Relaxed structures from a DFT study of randomly placed Ni vacancies in NiSi (Pnma); 12.0 per 100 lattice sites, or 24% of the Ni sites

They can include metastable forms, forms that only their symmetry keeps from distorting, and reference structures, such as a clean host or a free molecule. Many lattices were held, and may come from another functional. Learned potentials proposed many of the starting structures, and made any amorphous part.

A periodic cell (73 Ni and 96 Si atoms), relaxed in PBEsol with the lattice free:
169
Lattice="-0.0037 6.1219 -11.2141 -10.3618 -6.1192 -5.6084 -10.3561 6.1198 5.6006" pbc="T T T"
Ni -10.511 -0.731 -15.093
Si -12.026 0.925 -14.488
Si -8.723 2.205 -13.597
Si -13.803 2.418 -13.636
Ni -10.352 3.662 -12.961
Ni -10.42 0.877 -12.909
Ni -15.519 3.823 -12.904
Ni -5.237 3.77 -12.911
Ni -7.833 0.589 -12.21
Ni -13.001 0.744 -12.246
Ni -12.952 3.937 -12.187
Ni -7.726 3.854 -12.242
Si -11.389 -0.82 -11.673
Si -6.164 2.086 -11.666
Si -11.287 5.429 -11.727
Si -6.071 5.47 -11.62
Si -16.471 5.379 -11.472
Si -11.505 2.317 -11.434
Si -9.451 3.808 -10.782
Si -4.348 3.884 -10.725
Si -9.529 -2.294 -10.645
Si -9.531 0.453 -10.64
Si -14.626 3.979 -10.599
Si -14.502 1.043 -10.525
Ni -13.081 -0.842 -10.185
Ni -7.843 2.188 -10.159
Ni -7.794 5.416 -10.173
Ni -7.757 -0.87 -10.098
Ni -18.28 5.41 -10.105
Ni -12.892 5.444 -10.112
Ni -2.661 5.389 -10.112
Ni -10.334 2.172 -9.452
Ni -10.405 5.45 -9.502
Si -6.421 3.769 -9.203
Si -11.758 -2.375 -9.106
Si -17.123 3.659 -9.13
Si -11.937 0.697 -8.904
Si -11.962 3.706 -8.896
Si -6.729 6.97 -8.871
Si -12.032 7.141 -8.948
Si -6.709 0.754 -8.843
Si -1.732 3.835 -8.768
Si -16.988 6.648 -8.644
Si -13.941 2.398 -8.418
Si -3.699 2.261 -8.186
Si -8.678 5.395 -8.089
Si -13.913 -0.804 -8.02
Si -19.234 5.295 -7.997
Si -3.835 5.346 -8.025
Si -14.046 5.364 -8.04
Si -8.593 8.441 -8.048
Si -8.76 -0.987 -7.941
Si -8.609 2.215 -7.942
Si -13.962 8.481 -7.894
Ni -15.554 3.762 -7.49
Ni -15.467 0.888 -7.432
Ni -10.23 3.75 -7.433
Ni -10.323 6.997 -7.441
Ni -10.307 9.92 -7.387
Ni -10.402 -2.389 -7.292
Ni -5.216 3.603 -7.274
Ni -5.178 0.854 -7.213
Ni -5.112 7.148 -7.221
Ni -12.884 -2.405 -6.789
Ni -12.953 0.853 -6.816
Ni -7.676 0.581 -6.699
Ni -7.669 3.951 -6.725
Ni -7.638 6.842 -6.66
Ni -12.934 6.861 -6.717
Ni -7.747 10.089 -6.671
Ni -2.657 3.714 -6.644
Ni -18.168 3.842 -6.632
Si -11.278 -0.599 -6.213
Si -11.252 2.193 -6.173
Si -11.341 5.281 -6.194
Si -11.449 11.448 -6.169
Si -16.444 5.355 -6.13
Si -5.961 5.385 -6.074
Si -11.363 8.463 -6.072
Si -6.087 -0.889 -6.007
Si -16.511 2.313 -6.014
Si -6.398 2.269 -5.753
Si -11.439 -3.809 -5.704
Si -6.269 8.515 -5.714
Si -1.073 2.271 -5.648
Si -14.447 3.761 -5.453
Si -9.398 0.794 -5.285
Si -9.386 6.922 -5.265
Si -14.45 -2.391 -5.212
Si -9.283 -2.429 -5.216
Si -14.505 0.812 -5.218
Si -9.318 3.802 -5.235
Si -14.615 6.936 -5.207
Si -9.435 9.937 -5.192
Si -9.531 -5.23 -5.134
Si -4.223 0.971 -4.971
Si -4.274 3.541 -5.024
Ni -12.903 -0.818 -4.594
Ni -12.884 2.381 -4.574
Ni -12.973 5.24 -4.573
Ni -7.753 5.377 -4.57
Ni -13.032 8.459 -4.602
Ni -7.819 -0.7 -4.536
Ni -18.189 2.261 -4.545
Ni -7.777 -4.007 -4.443
Ni -10.433 5.355 -3.972
Ni -15.447 -0.777 -3.872
Ni -10.38 -0.832 -3.909
Ni -15.505 2.344 -3.873
Ni -10.371 2.353 -3.901
Ni -15.531 5.243 -3.931
Ni -5.235 5.336 -3.883
Ni -10.463 8.392 -3.903
Ni -5.26 -0.686 -3.793
Si -11.828 -2.594 -3.486
Si -1.543 0.978 -3.436
Si -6.747 3.598 -3.424
Si -6.783 7.057 -3.366
Si -17.189 0.617 -3.319
Si -6.843 1.042 -3.331
Si -6.873 -2.313 -3.236
Si -11.934 0.758 -3.205
Si -12.064 6.862 -3.22
Si -17.149 3.753 -3.055
Si -11.879 3.846 -3.053
Si -3.531 2.288 -2.724
Si -8.812 5.387 -2.455
Si -8.657 8.417 -2.515
Si -8.762 -0.782 -2.395
Si -19.097 2.386 -2.436
Si -3.592 -0.809 -2.253
Si -13.781 -0.608 -2.309
Si -13.777 2.081 -2.294
Si -8.757 2.519 -2.321
Si -13.926 5.376 -2.343
Ni -5.178 1.02 -1.786
Ni -5.124 3.694 -1.773
Ni -15.54 0.777 -1.729
Ni -10.25 0.905 -1.734
Ni -0.029 0.926 -1.734
Ni -15.381 3.683 -1.691
Ni -10.361 6.972 -1.721
Ni -10.392 9.742 -1.699
Ni -7.73 0.772 -1.104
Ni -2.602 0.866 -1.089
Ni -7.664 4.067 -1.116
Ni -7.729 6.814 -1.057
Ni -18.13 0.761 -1.039
Ni -12.912 3.775 -1.019
Ni -12.988 7.013 -1.017
Si -11.345 5.321 -0.494
Si -16.567 2.316 -0.404
Si -6.034 5.397 -0.375
Si -11.48 2.23 -0.331
Si -6.334 2.391 -0.248
Si -9.322 0.954 0.437
Si -14.558 0.668 0.49
Si -4.244 0.748 0.499
Si -9.441 6.895 0.498
Si -14.544 3.739 0.561
Si -8.789 3.919 0.786
Ni -13.009 5.383 1.08
Ni -10.345 2.495 1.678
Ni -10.467 5.228 1.666
Ni -15.625 2.177 1.792
Ni -5.187 2.375 1.76
Si -6.844 3.923 2.301
Si -12.146 3.748 2.459
Si -8.782 5.458 3.109

A periodic cell (73 Ni and 96 Si atoms), relaxed in PBEsol with the lattice free:
169
Lattice="-0.0873 -0.0383 -11.2038 -10.3659 -9.123 -0.1132 -10.4085 9.166 -0.0442" pbc="T T T"
Si -14.252 0.651 -11.036
Si -4.341 0.875 -10.966
Si -4.322 3.602 -10.953
Si -9.541 -8.341 -10.867
Si -9.524 -5.531 -10.943
Si -14.811 3.857 -10.907
Si -9.564 -2.443 -10.805
Si -4.442 -2.284 -10.75
Si -9.576 0.749 -10.776
Si -9.695 4.039 -10.796
Si -14.667 -2.452 -10.739
Si -9.528 6.674 -10.68
Ni -18.275 -0.749 -10.272
Ni -18.183 2.205 -10.266
Ni -8.049 2.459 -10.262
Ni -13.261 5.388 -10.258
Ni -7.866 -3.999 -10.216
Ni -7.97 -0.842 -10.215
Ni -2.786 -0.634 -10.172
Ni -2.637 2.206 -10.229
Ni -13.054 2.471 -10.189
Ni -7.83 5.194 -10.108
Ni -13.05 -1.066 -9.978
Ni -15.587 -0.624 -9.606
Ni -15.489 2.085 -9.552
Ni -15.627 -4.099 -9.523
Ni -10.443 -4.087 -9.462
Ni -10.545 -0.862 -9.456
Ni -5.381 -0.621 -9.532
Ni -10.558 2.366 -9.522
Ni -10.539 8.3 -9.492
Ni -10.496 -6.796 -9.406
Si -6.825 -2.414 -8.966
Si -17.164 -2.307 -9.007
Si -7.017 0.887 -9.006
Si -11.947 4.136 -8.996
Si -6.686 -5.448 -8.923
Si -12.174 0.742 -8.862
Si -12.14 6.853 -8.851
Si -17.214 0.722 -8.806
Si -12.162 -5.429 -8.666
Si -12.182 -2.766 -8.737
Si -1.705 0.757 -8.745
Si -6.808 3.579 -8.711
Si -4.231 2.855 -8.567
Si -14.313 5.361 -8.201
Si -8.757 -6.885 -8.061
Si -19.265 -0.918 -8.081
Si -8.739 -4.037 -7.977
Si -8.792 -0.793 -8.024
Si -3.729 -0.51 -7.994
Si -8.866 2.537 -7.974
Si -8.778 5.253 -7.964
Si -14.215 -0.317 -7.858
Si -13.722 2.516 -7.944
Si -14.104 -4.108 -7.686
Ni -15.509 -2.281 -7.502
Ni -5.344 1.146 -7.5
Ni -10.343 -8.444 -7.377
Ni -10.384 -2.511 -7.387
Ni -5.263 -2.152 -7.392
Ni -10.431 0.811 -7.434
Ni -15.543 3.618 -7.38
Ni -10.501 3.97 -7.366
Ni -18.096 -2.358 -6.791
Ni -2.782 -2.199 -6.768
Ni -18.212 0.682 -6.752
Ni -7.649 -5.52 -6.689
Ni -7.739 -2.348 -6.743
Ni -7.896 0.924 -6.744
Ni -2.443 0.697 -6.585
Si -11.507 -6.513 -6.502
Si -11.722 2.344 -6.293
Si -6.423 2.793 -6.292
Si -11.555 5.56 -6.251
Si -11.419 -0.845 -6.191
Si -16.414 1.951 -6.192
Si -6.09 -3.886 -6.122
Si -16.505 -0.763 -6.128
Si -6.23 -0.541 -6.13
Si -11.317 8.148 -6.068
Si -11.544 -3.937 -5.978
Si -6.207 5.207 -6.025
Si -14.324 -2.363 -5.486
Si -14.403 0.596 -5.541
Si -14.087 -4.964 -5.375
Si -4.349 0.991 -5.378
Si -9.444 -5.613 -5.273
Si -9.408 -2.376 -5.273
Si -9.622 0.852 -5.267
Si -14.522 3.784 -5.297
Si -9.518 4.081 -5.289
Si -9.558 -8.238 -5.185
Si -4.393 -2.125 -5.228
Si -9.346 6.557 -5.058
Ni -12.994 -6.827 -4.743
Ni -7.998 2.522 -4.667
Ni -7.775 -4.011 -4.596
Ni -18.261 -0.742 -4.649
Ni -7.92 -0.665 -4.644
Ni -18.114 2.15 -4.634
Ni -13.16 5.538 -4.635
Ni -12.939 -0.854 -4.548
Ni -2.668 -0.647 -4.51
Ni -13.071 2.213 -4.51
Ni -15.561 -3.764 -4.067
Ni -15.473 -0.87 -3.997
Ni -15.502 2.045 -4.015
Ni -10.578 2.439 -3.957
Ni -5.195 2.637 -4.011
Ni -10.301 -3.934 -3.941
Ni -5.253 -3.798 -3.928
Ni -10.47 -0.85 -3.938
Ni -5.324 -0.586 -3.917
Ni -10.435 8.339 -3.897
Si -12.015 -5.275 -3.445
Si -17.234 -2.355 -3.403
Si -6.914 1.004 -3.379
Si -12.124 3.992 -3.386
Si -12.066 -2.549 -3.327
Si -6.882 -2.271 -3.343
Si -1.383 0.929 -3.252
Si -6.902 4.022 -3.281
Si -6.565 -5.534 -3.183
Si -17.043 0.632 -3.193
Si -12.075 0.735 -3.152
Si -12.113 6.944 -3.218
Si -8.945 5.528 -2.675
Si -8.887 -7.021 -2.585
Si -13.979 -3.956 -2.483
Si -8.755 -0.773 -2.467
Si -3.523 2.195 -2.477
Si -8.881 2.408 -2.475
Si -8.639 -3.957 -2.42
Si -19.158 -0.678 -2.437
Si -3.607 -0.544 -2.367
Si -14.044 5.378 -2.415
Si -13.967 -0.594 -2.249
Si -14.17 2.196 -2.196
Ni -10.343 -5.424 -1.845
Ni -10.35 -2.395 -1.788
Ni -15.497 -2.312 -1.838
Ni -5.227 -2.27 -1.78
Ni -10.375 0.711 -1.75
Ni -5.277 0.948 -1.846
Ni -10.457 3.981 -1.848
Ni -10.43 6.989 -1.716
Ni -7.685 -5.605 -1.16
Ni -12.853 -5.449 -1.233
Ni -18.076 0.832 -1.159
Ni -12.976 3.85 -1.177
Ni -7.928 4.033 -1.187
Ni -12.957 -2.384 -1.104
Ni -7.763 -2.315 -1.108
Ni -7.844 0.851 -1.133
Si -11.449 -7.255 -0.96
Ni -2.639 -2.11 -1.045
Ni -7.747 6.788 -1.048
Si -6.144 -4.007 -0.598
Si -16.436 -0.681 -0.564
Si -16.297 2.155 -0.634
Si -6.276 2.571 -0.619
Si -6.2 -0.664 -0.501
Si -11.398 2.293 -0.549
Si -6.071 5.187 -0.47
Si -11.42 -0.832 -0.426
Si -1 -0.54 -0.449
Si -11.424 5.458 -0.413
Si -11.43 -3.927 -0.315

A periodic cell (73 Ni and 96 Si atoms), relaxed in PBEsol with the lattice free:
169
Lattice="5.2022 -0.0325 -11.3391 10.3628 6.0961 5.6689 5.1805 -12.1499 -0.0462" pbc="T T T"
Si 6.299 -2.085 -11.005
Si 6.468 0.387 -10.657
Ni 7.795 -7.049 -10.303
Ni 7.68 -3.731 -10.227
Ni 10.224 -3.838 -9.63
Si 9.449 -8.449 -9.384
Si 8.425 0.702 -9.064
Si 8.712 -5.438 -8.999
Si 8.566 -2.097 -8.979
Si 8.98 -11.314 -8.783
Si 12.086 -6.764 -8.269
Si 7.026 -7.119 -8.12
Si 11.867 -3.808 -8.11
Si 11.929 -0.755 -8.131
Si 6.783 -3.85 -8.016
Si 6.005 -0.195 -8.041
Si 12.413 -9.336 -7.894
Ni 10.373 -5.465 -7.479
Ni 10.276 -2.23 -7.463
Ni 10.263 0.854 -7.459
Ni 10.552 -8.225 -7.436
Ni 15.597 -5.299 -7.4
Ni 5.175 -2.256 -7.444
Ni 7.746 0.837 -6.864
Ni 7.788 -5.48 -6.763
Ni 12.996 -5.289 -6.771
Ni 7.732 -2.146 -6.814
Ni 12.846 -2.295 -6.72
Ni 12.952 0.69 -6.717
Ni 13.008 3.745 -6.683
Si 9.287 2.63 -6.285
Si 9.36 -9.734 -6.24
Si 14.5 -6.991 -6.211
Si 9.314 -3.834 -6.155
Si 14.618 -3.644 -6.175
Si 14.633 -0.95 -6.154
Si 9.376 -6.977 -6.056
Si 4.027 -0.737 -6.071
Si 14.668 2.186 -6.075
Si 14.635 5.42 -6.062
Si 9.369 -0.679 -6.047
Si 16.661 -2.369 -5.563
Si 5.957 0.836 -5.494
Si 11.574 -8.309 -5.329
Si 16.464 -5.257 -5.255
Si 6.08 -2.322 -5.287
Si 6.173 -8.179 -5.245
Si 6.022 -5.613 -5.234
Si 11.236 -5.182 -5.249
Si 11.167 0.748 -5.187
Si 16.542 0.696 -5.209
Si 11.326 3.659 -5.144
Si 11.107 -2.283 -5.035
Ni 7.646 -3.945 -4.666
Ni 7.621 -0.62 -4.688
Ni 7.749 -9.782 -4.577
Ni 18.142 -6.683 -4.584
Ni 12.953 -6.64 -4.563
Ni 12.898 -3.757 -4.632
Ni 18.278 -3.802 -4.613
Ni 12.88 -0.787 -4.633
Ni 7.771 2.102 -4.594
Ni 12.92 2.113 -4.614
Ni 7.812 -6.761 -4.49
Ni 10.385 -9.801 -3.963
Ni 5.125 -3.959 -3.98
Ni 15.602 -0.938 -3.96
Ni 5.128 -0.727 -3.983
Ni 10.396 -6.846 -3.889
Ni 15.553 -6.847 -3.929
Ni 15.585 -3.654 -3.931
Ni 15.535 2.317 -3.926
Si 8.909 -2.276 -3.568
Si 9.201 0.639 -3.546
Si 13.962 -8.415 -3.387
Si 3.551 -2.262 -3.409
Si 13.934 3.826 -3.362
Si 3.501 0.7 -3.336
Si 8.745 -8.337 -3.158
Si 8.899 -5.157 -3.224
Si 13.965 -5.162 -3.208
Si 13.899 -2.268 -3.184
Si 13.959 0.633 -3.245
Si 6.878 -0.769 -2.55
Si 11.817 2.172 -2.585
Si 17.358 -3.551 -2.468
Si 11.848 -3.49 -2.509
Si 11.824 -1.044 -2.502
Si 12.089 -6.8 -2.379
Si 17.276 -6.78 -2.407
Si 6.785 -6.639 -2.381
Si 6.909 -3.968 -2.424
Si 1.703 -1.022 -2.425
Si 6.97 2.138 -2.44
Si 6.853 -9.942 -2.287
Ni 5.274 -2.385 -1.862
Ni 10.497 -8.485 -1.757
Ni 5.102 -5.17 -1.781
Ni 10.545 -5.155 -1.768
Ni 15.62 0.467 -1.761
Ni 5.224 0.767 -1.842
Ni 10.428 3.852 -1.755
Ni 5.3 -8.434 -1.743
Ni 15.656 -5.187 -1.742
Ni 15.616 -2.225 -1.742
Ni 10.454 0.512 -1.697
Ni 2.652 0.526 -1.162
Ni 12.98 3.614 -1.151
Ni 13.066 -8.411 -1.104
Ni 13.01 -5.128 -1.065
Ni 18.127 -5.13 -1.094
Ni 7.763 -2.28 -1.145
Ni 7.949 0.567 -1.082
Ni 12.937 0.659 -1.145
Ni 7.838 -8.18 -0.992
Si 4.164 -6.911 -0.574
Si 9.53 -6.736 -0.546
Si 9.375 -3.703 -0.532
Si 3.977 -3.623 -0.51
Si 4.171 -0.884 -0.466
Si 14.626 2.134 -0.506
Si 9.235 -9.971 -0.448
Si 14.591 -6.756 -0.433
Si 14.633 -3.677 -0.358
Si 9.576 -1.099 -0.406
Si 14.254 -1.001 -0.352
Si 9.514 2.181 -0.439
Si 4.576 -10.145 -0.305
Si 6.013 -5.357 0.324
Si 6.172 0.676 0.275
Si 11.365 -8.366 0.428
Si 6.076 -2.247 0.394
Si 11.386 3.798 0.411
Si 6.083 -8.026 0.451
Si 16.577 -5.316 0.515
Si 11.285 -5.113 0.468
Si 11.371 0.573 0.52
Si 11.207 -2.616 0.799
Ni 7.823 -6.56 0.982
Ni 7.626 -3.82 1.031
Ni 12.935 2.153 1.035
Ni 12.925 -6.653 1.123
Ni 7.791 -0.82 1.081
Ni 7.768 2.183 1.062
Ni 13.041 -3.783 1.197
Si 8.577 -8.591 1.613
Ni 15.516 -6.893 1.735
Ni 10.318 -6.768 1.707
Ni 5.012 -0.653 1.72
Ni 5.132 2.105 1.677
Ni 15.579 -3.688 1.793
Ni 10.331 2.273 1.78
Ni 10.308 -0.906 1.876
Si 14.155 -1.913 2.13
Si 13.852 0.516 2.338
Si 8.867 -5.093 2.369
Si 8.642 3.81 2.423
Si 8.73 -2.385 2.528
Si 8.726 0.705 2.49
Si 14.11 -5.267 2.645
Si 11.939 -6.824 3.327
Si 11.967 -3.628 3.274
Si 6.734 2.305 3.28
Si 12.047 2.37 3.276
Si 11.925 -1.14 3.481
Ni 10.464 0.662 3.912
Ni 10.337 3.826 3.933
Ni 12.952 0.723 4.547
Ni 13.015 -5.18 4.63
